Relaxed point defects in Sc4Hf3O12 (P-1)

Each is one defect in a periodic cell, named by the atoms that it adds and removes. Nearby atoms may have rearranged, and its site needn't be the most stable one. Unless it was free, the lattice is the bulk crystal's, which may come from another functional.

One interstitial Al atom (AlHf18O72Sc24, charge +1), loosely relaxed in r2SCAN:
115
Lattice="-7.1892 6.068 -0.0024 1.984 2.3596 -11.8184 -4.0895 -12.127 0.0025" pbc="T T T"
O -4.956 3.327 -11.461
O -2.836 -8.813 -11.386
O -7.84 -1.255 -11.413
O -2.738 4.777 -11.405
O -3.913 -2.767 -11.297
O -1.737 -1.299 -11.306
Sc -5.812 -1.887 -11.187
Sc -0.647 4.158 -11.177
Sc 0.343 -1.938 -11.149
O -5.951 -4.526 -10.775
O -0.773 1.603 -10.766
O -6.987 1.65 -10.773
Hf -3.899 -4.828 -10.671
Hf -4.916 1.306 -10.722
Hf 1.263 1.253 -10.718
O -3.392 -6.65 -9.936
O -4.569 -0.56 -9.93
O -5.538 5.481 -9.934
Sc -8.836 -1.8 -9.703
Sc -3.796 4.288 -9.726
Sc -2.851 -1.73 -9.636
O -3.422 2.224 -9.625
O -8.64 -3.93 -9.454
O -2.497 -3.865 -9.328
O -6.512 -2.318 -9.261
O -1.248 3.785 -9.192
O -0.259 -2.255 -9.143
Hf -6.723 -4.323 -8.911
Hf -1.588 1.815 -8.915
Hf -7.685 1.834 -8.849
O -5.664 1.451 -8.56
O -7.078 -6.33 -8.533
O -4.739 -4.873 -8.511
O -7.942 -0.216 -8.544
O -1.996 -0.189 -8.548
O 0.359 1.263 -8.397
Sc -4.36 -6.949 -8.063
Sc -5.783 -0.667 -8.15
Sc -6.49 5.267 -8.052
O -2.586 -8.064 -7.803
O -4.753 4.079 -7.756
O -3.869 -1.973 -7.634
Sc -3.325 -4.016 -7.3
O -7.498 -4.331 -6.969
Sc -9.614 -3.886 -7.043
O -2.437 1.865 -6.962
O -1.256 -4.006 -6.906
Sc -4.614 2.203 -6.911
Hf -7.636 -6.675 -6.604
Hf -8.493 -0.69 -6.561
Hf -2.446 -0.307 -6.586
O -5.621 -7.389 -6.415
O -3.249 -5.943 -6.425
O -6.453 -1.723 -6.437
O -0.56 -1.181 -6.381
O -5.426 6.205 -6.301
O -4.46 0 -6.178
Al -4.631 -1.91 -5.923
O -4.837 -3.784 -5.702
O -3.906 -9.909 -5.504
O -8.758 -2.531 -5.444
O -6.06 2.266 -5.363
O -3.697 3.675 -5.405
Hf -0.694 -2.907 -5.273
O -2.82 -2.097 -5.348
Hf -6.882 -3.399 -5.234
Hf -1.698 2.967 -5.214
Sc -4.721 -5.944 -4.932
O -6.881 -5.583 -4.85
O -8.072 0.198 -4.822
O -1.828 0.599 -4.846
Sc 0.311 0.218 -4.742
Sc -6 0.233 -4.644
O -5.363 -1.794 -4.184
O -4.58 -7.789 -4.056
O -6.689 4.387 -4.005
Sc -2.811 -8.946 -3.778
Sc -4.91 3.199 -3.745
Sc -3.564 -2.977 -3.569
O -3.559 -5.068 -3.467
O -9.651 -4.943 -3.419
O -1.386 -3.485 -3.427
O -4.572 1.117 -3.353
O -7.299 -3.507 -3.253
O -2.258 2.617 -3.282
Hf -1.611 -5.555 -2.944
Hf -7.71 -5.515 -2.889
Hf -2.61 0.619 -2.906
O -8.045 -7.489 -2.614
O -9.08 -1.446 -2.618
O -2.784 -1.403 -2.512
O -6.809 0.135 -2.478
O -0.665 0.215 -2.392
O -5.836 -5.908 -2.23
Sc -5.522 -7.997 -2.092
Sc -6.49 -1.967 -2.125
Sc -0.478 -1.909 -2.105
O -3.794 -9.197 -1.886
O -4.739 -3.161 -1.858
O -5.929 2.916 -1.896
O -2.398 -5.265 -1.075
Hf -10.571 -4.964 -1.109
Hf -5.434 1.089 -1.138
O -8.527 -5.299 -1.045
Hf -4.446 -5.01 -1.003
O -3.375 0.815 -1.047
Sc -8.667 -7.884 -0.639
Sc -9.678 -1.801 -0.633
Sc -3.517 -1.82 -0.571
O -7.599 -2.394 -0.462
O -5.409 -0.957 -0.493
O -6.482 5.092 -0.46
O -6.58 -8.493 -0.411
O -4.375 -7.039 -0.354
O -1.476 -2.47 -0.406

One interstitial Al atom (AlHf18O72Sc24, charge -1, atomic moments summing to 1.4 μB), loosely relaxed in r2SCAN:
115
Lattice="-7.1892 6.068 -0.0024 1.984 2.3596 -11.8184 -4.0895 -12.127 0.0025" pbc="T T T"
O -4.982 3.254 -11.473
O -1.707 -1.352 -11.426
O -2.749 4.775 -11.433
O -3.924 -2.779 -11.344
O -2.848 -8.826 -11.245
Sc -5.919 -1.928 -11.157
Sc 0.356 -1.943 -11.212
O -7.958 -0.856 -11.249
Sc -0.635 4.277 -11.152
O -6.09 -4.339 -10.821
O -0.784 1.405 -10.753
Hf 1.232 1.176 -10.678
Hf -4.919 1.262 -10.7
Hf -4.071 -4.749 -10.635
O -7.065 1.562 -10.61
Al -1.489 -5.462 -10.292
O -3.063 -6.445 -9.971
O -4.565 -0.611 -9.991
O -5.489 5.415 -9.959
Sc -8.74 -1.999 -9.667
Sc -2.728 -1.793 -9.689
O -3.397 2.222 -9.695
Sc -3.724 4.273 -9.727
O -2.291 -3.949 -9.437
O -8.668 -4.076 -9.317
O -0.371 -2.117 -9.252
O -1.146 3.722 -9.238
O -6.576 -2.27 -9.127
Hf -6.708 -4.313 -8.865
Hf -1.58 1.757 -8.884
O -8.018 -0.031 -8.579
O -6.864 -6.319 -8.514
O -4.683 -4.631 -8.534
O -2.135 -0.179 -8.54
O -5.59 1.328 -8.495
Hf -7.461 2.119 -8.475
O 0.349 1.2 -8.402
Sc -4.49 -6.828 -8.19
Sc -5.489 -0.789 -8.08
Sc -6.391 5.13 -7.972
O -2.594 -8.052 -7.842
O -3.77 -1.952 -7.799
O -4.537 4.133 -7.817
Sc -9.585 -3.901 -7.092
Sc -3.44 -3.822 -7.008
O -2.408 1.901 -6.977
O -7.383 -4.256 -6.917
O -1.381 -4.209 -6.792
Sc -4.736 2.332 -6.826
Hf -7.55 -6.653 -6.576
Hf -8.681 -0.636 -6.644
Hf -2.614 -0.437 -6.583
O -6.659 -1.367 -6.454
O -5.606 -7.448 -6.425
O -3.375 -5.929 -6.438
O -0.587 -1.007 -6.392
O -4.504 0.218 -6.295
O -5.361 6.207 -6.345
O -3.921 -9.923 -5.559
O -4.874 -3.911 -5.506
O -8.788 -2.479 -5.513
O -2.642 -2.265 -5.486
Hf -0.546 -2.834 -5.429
O -3.732 3.689 -5.39
Hf -6.745 -3.088 -5.279
Hf -1.733 2.909 -5.267
O -6.006 2.124 -5.164
Sc -4.783 -5.99 -4.874
O -8.02 0.149 -4.873
O -6.88 -5.727 -4.81
Sc 0.296 0.224 -4.828
O -1.904 0.581 -4.827
Sc -5.909 0.101 -4.685
O -5.492 -1.796 -4.065
O -6.625 4.404 -4.061
O -4.605 -7.861 -4.048
Sc -2.8 -8.987 -3.868
Sc -3.679 -2.953 -3.8
Sc -4.84 3.136 -3.681
O -9.615 -4.95 -3.585
O -1.295 -3.49 -3.471
O -3.551 -5.065 -3.446
O -7.297 -3.496 -3.357
O -4.565 1.004 -3.264
O -2.384 2.633 -3.282
Hf -1.555 -5.477 -3.055
Hf -7.746 -5.479 -2.95
Hf -2.583 0.582 -2.878
O -9.059 -1.431 -2.811
O -2.8 -1.431 -2.612
O -8.137 -7.432 -2.549
O -6.828 0.122 -2.44
O -0.639 0.233 -2.33
O -5.829 -5.987 -2.217
Sc -6.465 -1.983 -2.152
Sc -0.459 -1.935 -2.18
Sc -5.534 -8.058 -2.123
O -3.758 -9.171 -1.884
O -4.733 -3.208 -1.91
O -5.92 2.886 -1.888
O -2.359 -5.45 -1.101
O -8.592 -5.031 -1.127
Hf -4.417 -5.039 -1.076
Hf -5.416 1.027 -1.143
Hf -10.62 -4.918 -0.958
O -3.336 0.781 -0.99
Sc -9.555 -1.666 -0.889
Sc -8.738 -7.9 -0.625
Sc -3.497 -1.858 -0.646
O -1.444 -2.521 -0.469
O -7.634 -2.321 -0.491
O -5.384 -1.007 -0.506
O -6.607 -8.395 -0.401
O -6.505 5.09 -0.431
O -4.257 -7.089 -0.141

One interstitial Al atom (AlHf18O72Sc24, charge -3, atomic moments summing to 1.4 μB), loosely relaxed in r2SCAN:
115
Lattice="-7.1892 6.068 -0.0024 1.984 2.3596 -11.8184 -4.0895 -12.127 0.0025" pbc="T T T"
O -4.974 3.263 -11.466
O -3.943 -2.785 -11.358
O -1.71 -1.375 -11.401
O -2.746 4.782 -11.412
O -7.966 -0.855 -11.284
O -2.848 -8.826 -11.234
Sc 0.341 -2.001 -11.166
Sc -5.917 -1.913 -11.151
Sc -0.63 4.281 -11.135
O -6.095 -4.35 -10.817
O -0.763 1.405 -10.765
Hf 1.239 1.164 -10.673
Hf -4.898 1.266 -10.712
O -7.076 1.576 -10.665
Hf -4.075 -4.752 -10.631
Al -1.484 -5.431 -10.331
O -3.053 -6.442 -9.987
O -4.568 -0.612 -9.997
O -5.497 5.405 -9.95
O -3.301 2.243 -9.789
Sc -8.727 -1.986 -9.669
Sc -2.77 -1.802 -9.667
Sc -3.741 4.261 -9.724
O -2.309 -3.954 -9.486
O -8.66 -4.073 -9.326
O -0.329 -2.178 -9.202
O -1.073 3.717 -9.209
O -6.589 -2.268 -9.147
Hf -6.708 -4.302 -8.859
Hf -1.562 1.759 -8.884
O -7.985 -0.032 -8.679
O -5.465 1.469 -8.683
O -2.085 -0.192 -8.569
O -6.879 -6.325 -8.531
O -4.688 -4.638 -8.537
O 0.376 1.199 -8.414
Hf -7.416 2.027 -8.407
Sc -4.429 -6.831 -8.167
Sc -5.614 -0.639 -8.028
Sc -6.398 5.122 -7.979
O -2.536 -8.024 -7.841
O -3.766 -1.918 -7.785
O -4.548 4.123 -7.808
Sc -9.569 -3.869 -7.087
Sc -3.494 -3.784 -6.998
O -2.37 1.89 -6.994
O -7.391 -4.294 -6.921
O -1.51 -4.128 -6.81
Sc -4.862 2.302 -6.812
Hf -8.558 -0.527 -6.659
Hf -7.557 -6.659 -6.59
Hf -2.609 -0.461 -6.614
O -5.607 -7.442 -6.432
O -3.363 -5.93 -6.445
O -6.638 -1.523 -6.447
O -0.585 -1.042 -6.394
O -4.458 0.247 -6.303
O -5.366 6.206 -6.346
O -3.926 -9.914 -5.573
O -4.876 -3.929 -5.473
O -8.78 -2.513 -5.489
Hf -0.545 -2.871 -5.416
O -2.666 -2.226 -5.44
O -3.727 3.697 -5.388
Hf -1.754 2.896 -5.283
Hf -6.77 -3.156 -5.24
O -5.991 2.18 -5.022
Sc -4.755 -5.999 -4.896
Sc -5.955 0.091 -4.87
O -8.053 0.175 -4.855
O -6.881 -5.696 -4.81
Sc 0.293 0.214 -4.849
O -1.895 0.587 -4.827
O -4.629 -7.87 -4.051
O -5.518 -1.798 -4.063
O -6.666 4.433 -4.037
Sc -2.814 -8.987 -3.888
Sc -3.704 -2.945 -3.798
Sc -4.788 3.102 -3.653
O -9.616 -4.954 -3.603
O -1.306 -3.486 -3.451
O -3.562 -5.069 -3.432
O -7.303 -3.502 -3.291
O -2.421 2.63 -3.288
O -4.577 0.964 -3.233
Hf -1.553 -5.465 -3.029
Hf -7.757 -5.479 -2.941
Hf -2.602 0.567 -2.882
O -9.086 -1.423 -2.826
O -2.801 -1.439 -2.584
O -8.133 -7.427 -2.529
O -6.871 0.13 -2.368
O -0.659 0.24 -2.296
O -5.839 -5.994 -2.212
Sc -6.449 -1.955 -2.158
Sc -0.46 -1.933 -2.175
Sc -5.543 -8.061 -2.125
O -3.771 -9.18 -1.897
O -4.73 -3.214 -1.897
O -5.906 2.892 -1.875
O -2.376 -5.449 -1.096
O -8.603 -5.04 -1.121
Hf -4.425 -5.047 -1.077
Hf -5.406 1.026 -1.144
O -3.318 0.822 -0.986
Hf -10.629 -4.911 -0.943
Sc -9.546 -1.67 -0.904
Sc -8.74 -7.903 -0.613
Sc -3.483 -1.896 -0.629
O -1.438 -2.555 -0.457
O -7.628 -2.326 -0.504
O -5.353 -1.008 -0.532
O -6.608 -8.399 -0.401
O -6.507 5.086 -0.424
O -4.273 -7.098 -0.178

One interstitial Al atom (AlHf18O72Sc24, charge -2, atomic moments summing to 0.7 μB), relaxed in r2SCAN:
115
Lattice="-7.1892 6.068 -0.0024 1.984 2.3596 -11.8184 -4.0895 -12.127 0.0025" pbc="T T T"
O -4.973 3.267 -11.458
O -3.935 -2.784 -11.354
O -1.702 -1.372 -11.41
O -2.738 4.775 -11.413
O -2.785 -8.811 -11.281
O -7.941 -0.95 -11.273
Sc 0.35 -1.985 -11.172
Sc -5.813 -1.836 -11.156
Sc -0.62 4.265 -11.145
O -6.097 -4.368 -10.811
O -0.744 1.441 -10.775
Hf 1.25 1.173 -10.688
Hf -4.882 1.285 -10.707
O -7.068 1.533 -10.668
Hf -4.071 -4.757 -10.632
Al -1.477 -5.452 -10.335
O -3.052 -6.456 -9.984
O -4.541 -0.603 -10.004
O -5.49 5.421 -9.953
O -3.293 2.252 -9.781
Sc -2.723 -1.816 -9.659
Sc -3.732 4.272 -9.719
Sc -8.769 -1.965 -9.611
O -2.294 -3.969 -9.489
O -8.642 -4.02 -9.371
O -6.596 -2.262 -9.232
O -0.328 -2.185 -9.212
O -1.061 3.725 -9.21
Hf -6.697 -4.294 -8.855
Hf -1.549 1.766 -8.884
O -7.986 -0.051 -8.679
O -5.462 1.465 -8.686
O -2.057 -0.191 -8.571
O -6.881 -6.313 -8.529
O -4.684 -4.629 -8.536
O 0.399 1.214 -8.422
Hf -7.415 2.017 -8.411
Sc -4.447 -6.821 -8.154
Sc -5.615 -0.639 -8.024
Sc -6.407 5.128 -7.981
O -2.544 -8.016 -7.829
O -3.757 -1.918 -7.797
O -4.556 4.138 -7.806
Sc -9.582 -3.874 -7.052
Sc -3.495 -3.781 -6.986
O -2.369 1.899 -7.001
O -7.406 -4.29 -6.925
O -1.509 -4.145 -6.81
Sc -4.858 2.308 -6.819
Hf -7.567 -6.652 -6.58
Hf -8.56 -0.515 -6.645
Hf -2.608 -0.464 -6.622
O -6.647 -1.542 -6.468
O -5.618 -7.43 -6.425
O -3.37 -5.928 -6.434
O -0.583 -1.043 -6.388
O -4.461 0.245 -6.317
O -5.377 6.215 -6.323
O -3.928 -9.918 -5.553
O -4.882 -3.932 -5.464
O -8.788 -2.516 -5.477
Hf -0.546 -2.875 -5.425
O -2.669 -2.232 -5.446
O -3.732 3.7 -5.389
Hf -1.764 2.898 -5.284
Hf -6.777 -3.161 -5.233
O -5.991 2.179 -5.035
Sc -4.765 -5.996 -4.888
Sc -5.953 0.09 -4.879
O -6.905 -5.684 -4.792
O -8.045 0.162 -4.842
Sc 0.275 0.209 -4.828
O -1.909 0.588 -4.841
O -5.527 -1.801 -4.066
O -4.643 -7.868 -4.046
O -6.662 4.424 -4.037
Sc -2.826 -8.977 -3.884
Sc -3.706 -2.949 -3.797
Sc -4.8 3.109 -3.658
O -9.657 -4.955 -3.514
O -1.312 -3.493 -3.456
O -3.573 -5.075 -3.401
O -7.319 -3.499 -3.276
O -2.434 2.622 -3.294
O -4.601 0.96 -3.243
Hf -1.553 -5.471 -3.02
Hf -7.758 -5.471 -2.914
Hf -2.641 0.56 -2.909
O -9.099 -1.427 -2.809
O -2.805 -1.445 -2.588
O -8.115 -7.429 -2.525
O -6.88 0.125 -2.351
O -0.675 0.233 -2.351
O -5.85 -5.984 -2.192
Sc -6.44 -1.953 -2.161
Sc -0.471 -1.955 -2.191
Sc -5.583 -8.052 -2.134
O -3.797 -9.181 -1.897
O -4.73 -3.21 -1.894
O -5.91 2.892 -1.873
O -2.363 -5.459 -1.082
O -8.626 -5.06 -1.061
Hf -4.403 -5.044 -1.092
Hf -10.656 -4.93 -1.068
Hf -5.409 1.029 -1.141
O -3.316 0.82 -1.002
Sc -9.542 -1.686 -0.895
Sc -8.737 -7.907 -0.611
Sc -3.481 -1.884 -0.628
O -1.433 -2.543 -0.458
O -7.616 -2.35 -0.496
O -5.352 -1.005 -0.526
O -6.499 5.109 -0.452
O -6.604 -8.406 -0.395
O -4.26 -7.119 -0.173

One interstitial Al atom (AlHf18O72Sc24, atomic moments summing to 0.7 μB), loosely relaxed in r2SCAN:
115
Lattice="-7.1892 6.068 -0.0024 1.984 2.3596 -11.8184 -4.0895 -12.127 0.0025" pbc="T T T"
O -4.981 3.26 -11.466
O -1.702 -1.348 -11.432
O -2.738 4.763 -11.434
O -2.782 -8.807 -11.309
O -3.923 -2.776 -11.338
Sc 0.363 -1.93 -11.214
Sc -5.818 -1.844 -11.165
O -7.925 -0.936 -11.225
Sc -0.623 4.251 -11.166
O -6.097 -4.365 -10.816
O -0.759 1.442 -10.762
Hf 1.251 1.188 -10.709
Hf -4.903 1.285 -10.691
Hf -4.07 -4.756 -10.634
O -7.057 1.534 -10.613
Al -1.479 -5.478 -10.29
O -3.059 -6.457 -9.965
O -4.544 -0.599 -9.996
O -5.48 5.437 -9.964
Sc -2.694 -1.801 -9.683
O -3.388 2.235 -9.685
Sc -3.714 4.289 -9.719
Sc -8.787 -1.977 -9.622
O -8.65 -4.019 -9.375
O -2.283 -3.96 -9.434
O -0.362 -2.122 -9.258
O -6.575 -2.261 -9.21
O -1.128 3.729 -9.239
Hf -6.698 -4.303 -8.864
Hf -1.563 1.763 -8.883
O -8.019 -0.049 -8.578
O -6.865 -6.306 -8.512
O -4.681 -4.623 -8.534
O -2.111 -0.178 -8.544
O -5.586 1.325 -8.499
Hf -7.46 2.11 -8.479
O 0.37 1.216 -8.394
Sc -4.505 -6.819 -8.181
Sc -5.489 -0.789 -8.077
Sc -6.398 5.141 -7.971
O -2.595 -8.047 -7.833
O -3.767 -1.951 -7.81
O -4.545 4.149 -7.814
Sc -9.601 -3.903 -7.053
Sc -3.437 -3.821 -7.004
O -2.401 1.911 -6.984
O -7.404 -4.249 -6.925
O -1.375 -4.23 -6.79
Sc -4.73 2.336 -6.834
Hf -7.56 -6.644 -6.568
Hf -8.682 -0.623 -6.63
Hf -2.612 -0.442 -6.592
O -6.668 -1.388 -6.474
O -5.615 -7.434 -6.416
O -3.381 -5.928 -6.431
O -0.584 -1.006 -6.384
O -4.508 0.211 -6.309
O -5.369 6.216 -6.311
O -3.919 -9.928 -5.527
O -4.882 -3.914 -5.504
O -8.799 -2.478 -5.497
O -2.643 -2.274 -5.496
Hf -0.543 -2.84 -5.439
O -3.734 3.693 -5.39
Hf -6.756 -3.099 -5.271
Hf -1.742 2.913 -5.269
O -6.002 2.122 -5.176
Sc -4.792 -5.986 -4.871
O -8.015 0.136 -4.861
O -6.903 -5.708 -4.792
Sc 0.274 0.217 -4.801
O -1.92 0.581 -4.843
Sc -5.909 0.099 -4.698
O -5.507 -1.802 -4.068
O -6.618 4.393 -4.063
O -4.619 -7.856 -4.041
Sc -2.813 -8.973 -3.857
Sc -3.687 -2.959 -3.805
Sc -4.845 3.138 -3.687
O -9.67 -4.953 -3.46
O -1.296 -3.499 -3.478
O -3.561 -5.07 -3.422
O -7.321 -3.494 -3.343
O -4.587 1 -3.273
O -2.393 2.62 -3.288
Hf -1.555 -5.482 -3.046
Hf -7.743 -5.472 -2.92
Hf -2.626 0.569 -2.908
O -9.071 -1.434 -2.79
O -2.812 -1.441 -2.62
O -8.111 -7.436 -2.545
O -6.835 0.116 -2.426
O -0.66 0.212 -2.396
O -5.842 -5.975 -2.192
Sc -6.461 -1.981 -2.155
Sc -0.467 -1.965 -2.201
Sc -5.58 -8.051 -2.132
O -3.786 -9.166 -1.876
O -4.737 -3.206 -1.907
O -5.918 2.885 -1.888
O -2.349 -5.457 -1.09
O -8.608 -5.05 -1.064
Hf -4.397 -5.034 -1.087
Hf -10.638 -4.943 -1.114
Hf -5.42 1.027 -1.138
O -3.336 0.769 -1.005
Sc -9.554 -1.675 -0.874
Sc -8.732 -7.909 -0.622
Sc -3.496 -1.845 -0.647
O -1.44 -2.511 -0.475
O -7.625 -2.345 -0.48
O -5.387 -1.006 -0.496
O -6.494 5.109 -0.472
O -6.6 -8.407 -0.392
O -4.247 -7.103 -0.126

One interstitial Al atom (AlHf18O72Sc24, charge +2, atomic moments summing to 0.7 μB), loosely relaxed in r2SCAN:
115
Lattice="-7.1892 6.068 -0.0024 1.984 2.3596 -11.8184 -4.0895 -12.127 0.0025" pbc="T T T"
O -4.952 3.326 -11.458
O -2.835 -8.812 -11.386
O -7.842 -1.252 -11.407
O -2.736 4.775 -11.407
O -3.911 -2.761 -11.299
O -1.733 -1.294 -11.309
Sc -5.814 -1.891 -11.199
Sc 0.35 -1.924 -11.162
Sc -0.646 4.158 -11.179
O -5.955 -4.52 -10.776
O -6.97 1.625 -10.761
O -0.777 1.596 -10.763
Hf -3.904 -4.827 -10.675
Hf -4.904 1.307 -10.742
Hf 1.264 1.255 -10.724
O -3.394 -6.646 -9.93
O -4.578 -0.554 -9.928
O -5.536 5.484 -9.934
Sc -8.841 -1.799 -9.701
Sc -3.793 4.293 -9.728
Sc -2.844 -1.725 -9.647
O -3.459 2.216 -9.582
O -8.654 -3.925 -9.445
O -2.509 -3.86 -9.325
O -6.525 -2.313 -9.27
O -0.259 -2.255 -9.156
O -1.262 3.782 -9.197
Hf -6.732 -4.324 -8.916
Hf -7.696 1.845 -8.863
Hf -1.594 1.813 -8.92
O -7.07 -6.328 -8.534
O -4.749 -4.865 -8.511
O -7.942 -0.216 -8.476
O -2.006 -0.192 -8.539
O -5.716 1.415 -8.452
O 0.343 1.254 -8.388
Sc -5.777 -0.7 -8.177
Sc -4.387 -6.943 -8.069
Sc -6.495 5.266 -8.054
O -2.609 -8.065 -7.794
O -4.749 4.084 -7.758
O -3.899 -1.971 -7.641
Sc -3.343 -4.001 -7.303
O -7.507 -4.329 -6.971
Sc -9.628 -3.898 -7.05
O -2.434 1.862 -6.956
O -1.272 -3.991 -6.923
Sc -4.575 2.238 -6.921
Hf -7.631 -6.665 -6.606
Hf -2.437 -0.31 -6.577
Hf -8.55 -0.728 -6.546
O -5.62 -7.386 -6.41
O -3.257 -5.931 -6.429
O -6.469 -1.694 -6.441
O -0.562 -1.19 -6.38
O -5.426 6.202 -6.304
O -4.457 0.01 -6.162
Al -4.645 -1.892 -5.919
O -4.853 -3.77 -5.706
O -3.898 -9.914 -5.498
O -8.757 -2.528 -5.441
O -2.823 -2.1 -5.363
O -6.041 2.232 -5.395
O -3.694 3.671 -5.415
Hf -0.675 -2.927 -5.285
Hf -6.884 -3.401 -5.241
Hf -1.687 2.964 -5.21
Sc -4.732 -5.953 -4.921
O -6.879 -5.575 -4.854
O -8.049 0.215 -4.841
O -1.82 0.599 -4.843
Sc 0.317 0.211 -4.736
Sc -5.977 0.24 -4.58
O -5.359 -1.779 -4.179
O -4.574 -7.791 -4.054
O -6.675 4.365 -4.022
Sc -2.812 -8.955 -3.769
Sc -4.894 3.206 -3.742
Sc -3.556 -2.975 -3.575
O -3.546 -5.067 -3.49
O -9.641 -4.947 -3.421
O -1.381 -3.485 -3.439
O -7.295 -3.506 -3.264
O -4.563 1.124 -3.341
O -2.259 2.618 -3.283
Hf -1.613 -5.559 -2.954
Hf -7.704 -5.513 -2.885
Hf -2.592 0.621 -2.898
O -8.038 -7.486 -2.617
O -9.074 -1.447 -2.626
O -2.774 -1.403 -2.522
O -6.8 0.135 -2.484
O -0.648 0.208 -2.404
O -5.822 -5.905 -2.242
Sc -5.522 -7.997 -2.089
Sc -6.488 -1.975 -2.127
Sc -0.471 -1.914 -2.113
O -3.789 -9.198 -1.884
O -4.731 -3.16 -1.863
O -5.921 2.918 -1.898
O -2.39 -5.269 -1.081
Hf -10.57 -4.967 -1.106
Hf -5.427 1.096 -1.135
O -8.524 -5.296 -1.047
Hf -4.442 -5.01 -1
O -3.371 0.802 -1.043
Sc -8.665 -7.883 -0.64
Sc -9.678 -1.801 -0.639
Sc -3.51 -1.814 -0.582
O -7.596 -2.399 -0.469
O -5.411 -0.957 -0.486
O -6.48 5.092 -0.46
O -6.58 -8.492 -0.41
O -4.372 -7.036 -0.351
O -1.474 -2.467 -0.414

One interstitial Li atom (Hf18LiO72Sc24, charge -1), relaxed in r2SCAN:
115
Lattice="-7.1892 6.068 -0.0024 1.984 2.3596 -11.8184 -4.0895 -12.127 0.0025" pbc="T T T"
O -2.862 -8.801 -11.416
O -7.839 -1.289 -11.39
O -4.942 3.354 -11.41
O -2.72 4.762 -11.386
O -3.895 -2.732 -11.311
O -1.725 -1.261 -11.347
Sc 0.332 -1.913 -11.174
Sc -0.665 4.145 -11.178
Sc -5.795 -1.873 -11.123
O -5.909 -4.538 -10.799
O -0.8 1.577 -10.757
O -6.986 1.666 -10.803
Hf -3.855 -4.781 -10.683
Hf -4.911 1.317 -10.7
Hf 1.228 1.278 -10.742
O -5.561 5.518 -9.952
O -3.411 -6.596 -9.921
O -4.531 -0.52 -9.904
Sc -1.705 -7.823 -9.693
Sc -3.836 4.295 -9.727
Sc -2.793 -1.731 -9.639
O -3.418 2.251 -9.563
O -8.647 -3.875 -9.503
O -2.476 -3.877 -9.341
O -0.3 -2.229 -9.181
O -1.159 3.785 -9.173
O -6.337 -2.382 -9.139
Hf -6.769 -4.379 -8.992
Hf -7.674 1.837 -8.878
Hf -1.568 1.826 -8.852
O -7.891 -0.225 -8.619
O -5.668 1.536 -8.576
O -7.031 -6.347 -8.537
O -4.766 -4.741 -8.394
O -1.948 -0.194 -8.437
O 0.393 1.307 -8.395
Sc -4.376 -6.847 -8.04
Sc -5.689 -0.558 -8.031
Sc -6.542 5.308 -8.047
O -2.586 -7.999 -7.79
O -4.773 4.173 -7.771
O -3.782 -2.009 -7.743
Li -5.427 -2.925 -7.35
Sc -3.219 -3.937 -7.085
O -7.434 -4.237 -6.999
Sc -9.589 -3.813 -6.999
O -2.354 2.099 -6.968
Sc -4.495 2.286 -6.976
O -1.151 -4.126 -6.924
Hf -7.646 -6.591 -6.588
Hf -2.577 -0.696 -6.569
Hf -8.444 -0.591 -6.587
O -5.61 -7.282 -6.386
O -3.247 -5.91 -6.374
O -6.556 -1.642 -6.437
O -0.49 -1.284 -6.37
O -4.361 0.224 -6.402
O -5.427 6.279 -6.306
O -4.912 -3.881 -5.603
O -3.927 -9.929 -5.457
O -8.789 -2.492 -5.426
O -2.622 -2.459 -5.45
O -5.917 2.225 -5.422
O -3.692 3.784 -5.416
Hf -1.677 3.061 -5.269
Hf -0.564 -3.021 -5.235
Hf -6.844 -3.252 -5.15
Sc -5.898 0.067 -4.955
Sc -4.747 -5.897 -4.895
O -1.902 0.367 -4.891
O -6.95 -5.538 -4.831
Sc 0.251 0.162 -4.774
O -7.995 0.263 -4.811
O -4.574 -7.781 -4.033
O -5.622 -1.834 -4.034
O -6.585 4.355 -4.02
Sc -2.793 -8.968 -3.755
Sc -3.841 -2.924 -3.798
Sc -4.806 3.109 -3.761
O -3.545 -4.988 -3.468
O -9.714 -5.002 -3.366
O -1.182 -3.507 -3.354
O -4.62 1.008 -3.367
O -2.324 2.575 -3.381
O -7.452 -3.496 -3.207
Hf -2.643 0.543 -2.973
Hf -7.74 -5.511 -2.89
Hf -1.583 -5.506 -2.948
O -2.9 -1.454 -2.655
O -7.977 -7.512 -2.603
O -9.12 -1.419 -2.603
O -0.701 0.157 -2.394
O -5.83 -5.897 -2.275
O -6.893 0.14 -2.287
Sc -5.566 -8.005 -2.127
Sc -6.559 -1.939 -2.105
Sc -7.593 4.113 -2.137
O -3.823 -9.215 -1.872
O -4.806 -3.155 -1.871
O -5.835 2.917 -1.886
O -2.403 -5.233 -1.081
Hf -10.565 -4.989 -1.133
Hf -4.435 -4.97 -1.057
O -3.372 0.756 -1.064
Hf -5.435 1.058 -1.145
O -8.514 -5.297 -1.023
Sc -8.64 -7.907 -0.659
Sc -3.524 -1.807 -0.651
Sc -9.686 -1.813 -0.631
O -1.475 -2.427 -0.452
O -6.457 5.087 -0.456
O -6.565 -8.516 -0.422
O -4.386 -7.024 -0.378
O -7.628 -2.404 -0.407
O -5.41 -0.968 -0.44
